Relaxed surfaces of KLiY2Ge2S6 (P21/m)

Miller indices refer to the conventional cell with roughly a = 11.9 Å, b = 3.9 Å, c = 13.7 Å, beta = 116.8°. A slab's termination, or an adsorbate's site, needn't be the most stable one. Unless it was free, the lattice is the bulk crystal's, which may come from another functional.

A (100) slab (4 Ge, 2 K, 2 Li, 12 S and 4 Y atoms), relaxed in r2SCAN+rVV10:
24
Lattice="3.9046 0 0 0 14.1149 0 0 0 25.6834" pbc="T T F"
Ge 2.928 2.409 7.584
S 0.976 1.13 8.591
Ge 2.928 10.273 8.678
S 2.928 4.206 9.047
S 0.976 8.98 9.582
Li 2.928 0.123 10.095
S 2.928 11.874 10.393
Y 0.976 3.016 10.57
K 2.928 6.807 10.868
Y 0.976 10.608 11.809
S 2.928 1.709 11.89
S 0.976 4.922 12.573
S 2.928 9.193 13.11
S 0.976 12.406 13.794
Y 2.928 3.507 13.875
K 0.976 7.308 14.815
Y 2.928 11.099 15.114
S 0.976 2.241 15.291
Li 0.976 13.992 15.588
S 2.928 5.135 16.101
S 0.976 9.909 16.636
Ge 0.976 3.842 17.005
S 2.928 12.985 17.092
Ge 0.976 11.706 18.1

A (001) slab (4 Ge, 2 K, 2 Li, 12 S and 4 Y atoms), relaxed in r2SCAN+rVV10:
24
Lattice="3.9046 0 0 0 12.0043 0 0 0 26.3038" pbc="T T F"
S 2.928 3.662 7.708
Ge 2.928 1.454 8.385
Li 0.976 9.327 8.607
S 0.976 6.982 8.852
Y 0.976 4.293 9.439
S 2.928 10.107 9.929
S 0.976 1.62 9.969
Y 2.928 7.433 10.621
S 2.928 4.842 11.357
Ge 0.976 10.487 11.591
S 0.976 8.261 12.415
K 2.928 1.831 12.465
K 0.976 5.4 13.839
S 2.928 10.974 13.888
Ge 2.928 8.749 14.713
S 0.976 2.39 14.947
Y 0.976 11.803 15.683
S 2.928 5.611 16.334
S 0.976 9.129 16.375
Y 2.928 2.939 16.865
S 2.928 0.249 17.452
Li 2.928 9.908 17.697
Ge 0.976 5.777 17.919
S 0.976 3.57 18.595

A (101) slab (8 Ge, 4 K, 4 Li, 24 S and 8 Y atoms), relaxed in r2SCAN+rVV10:
48
Lattice="3.9046 0 0 0 22.7365 0 0 0 32.5384" pbc="T T F"
Ge 2.928 7.089 7.841
S 2.928 9.308 8.49
S 0.976 6.356 9.263
Y 0.976 8.864 10.27
Ge 2.928 22.396 10.664
S 2.928 1.939 11.074
S 0.976 11.464 11.234
K 2.928 5.109 11.383
S 2.928 8.306 12.198
S 0.976 21.764 12.165
Li 0.976 13.559 12.288
Y 0.976 1.633 12.973
Y 2.928 10.886 12.955
S 0.976 4.275 13.795
S 2.928 13.532 13.82
Li 2.928 21.596 13.974
Ge 2.928 17.235 14.337
K 0.976 7.428 14.553
S 2.928 1.132 14.772
S 0.976 10.632 14.922
S 2.928 19.469 15.072
Ge 0.976 12.944 15.428
Y 2.928 3.672 15.614
S 0.976 16.551 15.752
S 2.928 6.185 16.786
Y 0.976 19.064 16.924
Ge 2.928 9.793 17.11
S 0.976 3.267 17.466
S 2.928 12.105 17.616
S 0.976 21.604 17.767
K 2.928 15.308 17.986
Ge 0.976 5.501 18.202
Li 0.976 1.141 18.565
S 0.976 9.204 18.718
S 2.928 18.461 18.744
Y 0.976 11.85 19.583
Y 2.928 21.104 19.566
Li 2.928 9.177 20.25
S 0.976 14.43 20.34
S 2.928 0.973 20.374
K 0.976 17.627 21.155
S 2.928 11.273 21.304
S 0.976 20.798 21.465
Ge 0.976 0.341 21.874
Y 2.928 13.872 22.268
S 2.928 16.38 23.275
S 0.976 13.428 24.048
Ge 0.976 15.647 24.698
